Relaxed structures: I4/mcm CuAl2(211) on R-3c LaCuO3(01-12)

4 cells of CuAl2(211) on 5 of LaCuO3(01-12), with [01-1] along [2-201]; the film is strained by +0.8% and −0.4% in the plane and +0.0% along its normal. The learned potential PET-MAD placed the film on the substrate, for up to three pairs of terminations. DFT then relaxed up to 6 Å on each side of the interface, with the rest of the substrate held and the rest of the film rigid, and the same atoms of each slab alone.

The interface (80 Al, 70 Cu, 30 La and 90 O atoms), relaxed in r2SCAN+rVV10:
270
Lattice="5.4009 5.4696 0 -16.2026 10.9391 0 0 0 35.84" pbc="T T F"
O -0.026 0.293 6.756
O -2.746 2.454 6.767
O -5.427 5.763 6.756
O -0.026 5.763 6.756
O -8.147 7.923 6.767
O -2.746 7.923 6.767
O -10.828 11.232 6.756
O -5.427 11.232 6.756
O -13.548 13.393 6.767
O -8.147 13.393 6.767
La -0.201 2.618 7.189
La -2.909 5.591 7.189
La 2.492 5.591 7.189
La -11.002 8.088 7.189
La -5.601 8.088 7.189
La -0.201 8.088 7.189
La -13.711 11.061 7.189
La -8.31 11.061 7.189
La -2.909 11.061 7.189
La -11.002 13.557 7.189
O -4.275 3.992 8.663
O 1.125 3.992 8.663
O -1.573 4.218 8.654
O 3.828 4.218 8.654
O -9.676 9.461 8.663
O -4.275 9.461 8.663
O -12.375 9.687 8.654
O -6.974 9.687 8.654
O -1.573 9.687 8.654
O -9.676 14.931 8.663
Cu -2.817 2.756 8.859
Cu 2.584 2.756 8.859
Cu -5.519 5.449 8.861
Cu -0.118 5.449 8.861
Cu 5.283 5.449 8.861
Cu -8.218 8.226 8.859
Cu -2.817 8.226 8.859
Cu -10.919 10.919 8.861
Cu -5.518 10.919 8.861
Cu -8.218 13.695 8.859
O -1.359 1.467 9.007
O -9.461 6.737 9.016
O -4.061 6.737 9.016
O 1.34 6.737 9.016
O -6.76 6.937 9.007
O -1.359 6.937 9.007
O -14.862 12.207 9.016
O -9.461 12.207 9.016
O -12.16 12.406 9.007
O -6.76 12.406 9.007
O -2.783 2.992 10.803
O 2.618 2.992 10.803
O -5.494 5.214 10.808
O -0.093 5.214 10.808
O -8.184 8.462 10.803
O -2.783 8.462 10.803
O -10.895 10.683 10.808
O -5.494 10.683 10.808
O -8.184 13.931 10.803
O -10.895 16.153 10.808
La -0.119 2.738 10.909
La -2.817 5.464 10.908
La 2.583 5.464 10.908
La -10.921 8.207 10.909
La -5.52 8.207 10.909
La -0.119 8.207 10.909
La -13.619 10.934 10.908
La -8.218 10.934 10.908
La -2.817 10.934 10.908
La -10.921 13.677 10.909
O -1.491 1.288 12.611
O 1.217 1.44 12.609
O -9.645 6.956 12.623
O 1.194 6.954 12.644
O -9.661 12.414 12.649
O -1.569 6.747 12.721
O -6.948 6.754 12.69
O -12.317 12.15 12.677
O -7.029 12.157 12.725
Cu 2.644 2.726 12.777
Cu -2.741 2.762 12.825
Cu 5.345 5.437 12.766
Cu -5.497 5.466 12.828
Cu -0.074 5.481 12.826
O -4.245 6.981 12.755
Cu -8.202 8.218 12.792
Cu -2.782 8.268 12.816
Cu -10.882 10.886 12.826
Cu -5.507 10.944 12.798
Cu -8.208 13.636 12.826
O 1.338 4.169 12.935
O -1.338 9.491 12.934
O -12.131 14.934 12.924
O -9.403 15.098 12.948
O -1.341 4.063 13.026
O -4.006 4.229 13.046
O -12.135 9.362 13.049
O -6.717 9.422 12.978
O -9.404 9.691 12.999
O -4.032 9.703 12.964
La 0.023 2.666 14.535
La 2.705 5.495 14.522
La -2.855 5.682 14.519
La -5.555 8.115 14.547
La -8.175 5.548 14.557
La 0.022 8.207 14.584
La -13.616 10.944 14.567
La -10.899 13.491 14.578
La -10.796 8.24 14.657
La -8.162 10.954 14.673
O 0.06 0.219 14.769
O -5.506 11.255 14.787
O -13.468 13.389 14.821
O -2.523 2.373 14.941
O -8.235 7.961 14.941
O -5.56 5.747 14.972
O 0.155 5.864 14.956
O -2.759 8.136 15.017
O -10.818 11.035 14.958
O -8.612 13.193 15.2
Cu -2.39 3.39 16.475
Cu -0.537 5.151 16.456
O -12.09 9.137 16.546
Cu -5.308 10.498 16.511
O -4.564 3.414 16.68
O 0.961 3.443 16.742
O 3.574 5.224 16.723
Cu -2.661 8.726 16.732
Cu 0.014 0.111 16.754
Cu -13.427 13.654 16.788
Cu -7.987 7.922 16.935
O -7.092 9.69 16.875
Cu -11.598 10.905 16.853
Cu -5.544 4.945 17.003
O -14.351 11.355 16.991
Cu -8.53 13.994 16.951
O -3.854 11.688 17.076
O -11.671 12.804 17.088
O -3.615 6.849 17.429
O -6.388 6.485 17.72
O -1.67 4.661 17.884
Al 3.066 5.947 18.208
O -10.036 8.6 18.335
O -2.289 2.203 18.402
Al 1.139 3.785 18.439
O 1.302 5.603 18.407
O -9.878 14.366 18.397
Cu -4.167 3.176 18.543
Al -2.479 6.12 18.515
Al -10.056 6.866 18.497
Al -4.989 7.123 18.532
Cu -12.108 8.91 18.511
O -2.447 9.366 18.516
Al -6.735 9.743 18.606
O -9.248 11.729 18.573
Al -13.993 12.044 18.589
Al -10.763 12.828 18.604
O -5.134 8.939 18.657
O -1.054 7.116 18.836
O -6.239 11.526 18.806
Cu -7.881 5.914 18.86
Cu -10.845 16.346 19.104
Al -9.762 10.089 19.239
Al -1.718 3.564 19.373
Al -0.945 8.88 19.354
Al -7.774 12.242 19.549
Al -8.748 14.982 19.627
Al 0.334 6.387 19.692
Al -3.773 9.348 19.753
Al 3.598 3.933 19.947
Cu -8.097 7.975 19.948
Cu -12.087 10.838 19.868
Cu 0.315 2.16 20.005
Cu -4.078 5.03 20.027
Cu 0.022 4.332 21.028
Cu -4.035 7.162 21.001
Cu -7.988 10.03 20.987
Cu -11.97 12.822 20.997
Al -12.009 8.636 21.234
Al -4 2.942 21.251
Al -8.104 5.894 21.31
Al 0.191 0.2 21.48
Al -2.243 5.414 21.666
Al -6.293 8.223 21.739
Al -10.305 11.025 21.745
Al 1.905 2.722 21.799
Al 2.258 5.545 21.792
Al -1.822 8.267 21.803
Al -5.846 11.017 21.839
Al -9.837 13.829 21.756
Al -1.382 2.526 22.029
Al -5.497 5.312 22.025
Al -9.504 8.159 22.06
Al -13.375 10.879 22.052
Cu 0.003 6.53 22.181
Cu -4.051 9.335 22.191
Cu -8.027 12.127 22.154
Cu -12.103 14.787 22.356
Cu 0.056 8.652 23.427
Cu -4.007 11.429 23.434
Cu -8.025 14.157 23.449
Cu 4.092 5.954 23.468
Al 0.057 4.439 23.602
Al -3.987 7.171 23.58
Al -8.03 9.958 23.602
Al -12.047 12.678 23.668
Al 0.947 1.557 23.972
Al -3.104 4.292 23.972
Al -7.155 7.027 23.972
Al -11.205 9.762 23.972
Al 1.813 6.965 24.075
Al -2.237 9.699 24.075
Al -6.288 12.434 24.075
Al -10.339 15.169 24.075
Al 2.668 4.062 24.361
Al -1.382 6.797 24.361
Al -5.433 9.531 24.361
Al -9.484 12.266 24.361
Cu -1.338 2.581 24.578
Cu -5.388 5.315 24.578
Cu -9.439 8.05 24.578
Cu -13.49 10.785 24.578
Cu -1.363 4.673 25.764
Cu -5.413 7.408 25.764
Cu -9.464 10.143 25.764
Cu -13.515 12.877 25.764
Al 4.103 5.935 26.003
Al 0.053 8.67 26.003
Al -3.998 11.405 26.003
Al -8.049 14.14 26.003
Al 0.886 5.737 26.251
Al -3.165 8.471 26.251
Al -7.216 11.206 26.251
Al -11.266 13.941 26.251
Al 0.423 2.925 26.367
Al -3.627 5.66 26.367
Al -7.678 8.395 26.367
Al -11.729 11.13 26.367
Al -2.755 2.769 26.663
Al -6.806 5.504 26.663
Al -10.857 8.239 26.663
Al -14.907 10.974 26.663
Cu 2.68 4.064 26.894
Cu -1.37 6.799 26.894
Cu -5.421 9.534 26.894
Cu -9.472 12.269 26.894
Cu 2.641 6.17 28.153
Cu -1.41 8.905 28.153
Cu -5.46 11.64 28.153
Cu -9.511 14.374 28.153
Al -1.576 4.736 28.384
Al -5.627 7.471 28.384
Al -9.677 10.206 28.384
Al -13.728 12.941 28.384
Al 0.406 7.211 28.592
Al -3.645 9.946 28.592
Al -7.696 12.681 28.592
Al -11.746 15.415 28.592
Al -0.591 1.939 28.695
Al -4.642 4.674 28.695
Al -8.692 7.408 28.695
Al -12.743 10.143 28.695
Al 1.067 4.332 28.788
Al -2.983 7.067 28.788
Al -7.034 9.801 28.788
Al -11.085 12.536 28.788
Cu -2.932 2.909 29.157
Cu -6.983 5.644 29.157
Cu -11.033 8.379 29.157
Cu -15.084 11.113 29.157

The strained slab of I4/mcm CuAl2(211) alone (80 Al and 40 Cu atoms), relaxed in r2SCAN+rVV10:
120
Lattice="5.4009 5.4696 0 -16.2026 10.9391 0 0 0 24" pbc="T T F"
Cu 0.266 0.27 6.865
Cu -3.784 3.005 6.865
Cu -7.835 5.74 6.865
Cu -11.886 8.475 6.865
Al 1.769 4.279 7.256
Al -2.282 7.013 7.256
Al -6.332 9.748 7.256
Al -10.383 12.483 7.256
Al -1.694 4.145 7.428
Al 3.333 6.733 7.372
Al -5.745 6.88 7.428
Al -0.717 9.468 7.372
Al -9.796 9.614 7.429
Al -4.768 12.203 7.372
Al -13.846 12.349 7.429
Al -8.819 14.937 7.372
Al 0.321 6.618 7.635
Al -3.73 9.352 7.635
Al -7.781 12.088 7.635
Al -11.831 14.822 7.635
Cu 0.133 2.454 7.858
Cu -3.917 5.189 7.858
Cu -7.968 7.924 7.858
Cu -12.019 10.658 7.858
Cu 0.1 4.54 9.089
Cu -3.95 7.274 9.089
Cu -8.001 10.009 9.089
Cu -12.052 12.744 9.089
Al 0.157 0.358 9.336
Al -3.893 3.093 9.336
Al -7.944 5.827 9.336
Al -11.994 8.562 9.336
Al 2.365 5.65 9.657
Al -1.685 8.385 9.657
Al -5.736 11.12 9.658
Al -9.787 13.855 9.657
Al 1.883 2.833 9.779
Al -2.167 5.568 9.779
Al -6.218 8.303 9.779
Al -10.269 11.038 9.779
Al -1.295 2.639 10.012
Al -5.345 5.373 10.012
Al -9.396 8.108 10.012
Al -13.447 10.843 10.012
Cu 0.102 6.649 10.226
Cu -3.949 9.384 10.226
Cu -7.999 12.119 10.226
Cu -12.05 14.854 10.226
Cu 4.125 5.982 11.449
Cu 0.074 8.717 11.449
Cu -3.976 11.452 11.449
Cu -8.027 14.187 11.449
Al 0.119 4.517 11.647
Al -3.931 7.252 11.647
Al -7.982 9.987 11.646
Al -12.032 12.722 11.646
Al 0.979 1.596 11.957
Al -3.071 4.331 11.957
Al -7.122 7.066 11.957
Al -11.173 9.8 11.957
Al 1.846 7.003 12.06
Al -2.205 9.738 12.06
Al -6.256 12.473 12.06
Al -10.306 15.208 12.06
Al 2.701 4.101 12.346
Al -1.35 6.835 12.346
Al -5.401 9.57 12.346
Al -9.451 12.305 12.346
Cu -1.305 2.619 12.563
Cu -5.356 5.354 12.563
Cu -9.406 8.089 12.563
Cu -13.457 10.824 12.563
Cu -1.33 4.712 13.749
Cu -5.381 7.447 13.749
Cu -9.431 10.181 13.749
Cu -13.482 12.916 13.749
Al 4.136 5.974 13.987
Al 0.085 8.709 13.987
Al -3.965 11.444 13.987
Al -8.016 14.178 13.987
Al 0.918 5.775 14.236
Al -3.132 8.51 14.236
Al -7.183 11.245 14.236
Al -11.234 13.98 14.236
Al 0.456 2.964 14.352
Al -3.595 5.699 14.352
Al -7.645 8.434 14.352
Al -11.696 11.168 14.352
Al -2.723 2.808 14.648
Al -6.773 5.543 14.648
Al -10.824 8.278 14.648
Al -14.875 11.012 14.648
Cu 2.713 4.103 14.879
Cu -1.338 6.838 14.879
Cu -5.388 9.573 14.879
Cu -9.439 12.307 14.879
Cu 2.673 6.209 16.138
Cu -1.377 8.944 16.138
Cu -5.428 11.678 16.138
Cu -9.478 14.413 16.138
Al -1.544 4.775 16.368
Al -5.594 7.51 16.368
Al -9.645 10.244 16.368
Al -13.695 12.979 16.368
Al 0.438 7.25 16.576
Al -3.612 9.984 16.576
Al -7.663 12.719 16.576
Al -11.713 15.454 16.576
Al -0.558 1.978 16.68
Al -4.609 4.712 16.68
Al -8.66 7.447 16.68
Al -12.71 10.182 16.68
Al 1.1 4.371 16.773
Al -2.951 7.105 16.773
Al -7.002 9.84 16.773
Al -11.052 12.575 16.773
Cu -2.9 2.948 17.141
Cu -6.95 5.683 17.141
Cu -11.001 8.417 17.141
Cu -15.051 11.152 17.141
